Relaxed crystal structures

CrSb (P4/nmm), relaxed in r2SCAN:
{"group": "P4/nmm", "origin": 2, "cell": {"a": 3.886, "c": 5.582}, "sites": [["Cr", "2c", 0.25, 0.25, 0.2114], ["Sb", "2c", 0.25, 0.25, 0.7101]]}

CrSb3 (Im-3), relaxed in r2SCAN:
{"group": "Im-3", "cell": {"a": 9.534}, "sites": [["Cr", "8c", 0.25, 0.25, 0.25], ["Sb", "24g", 0, 0.3456, 0.15]]}
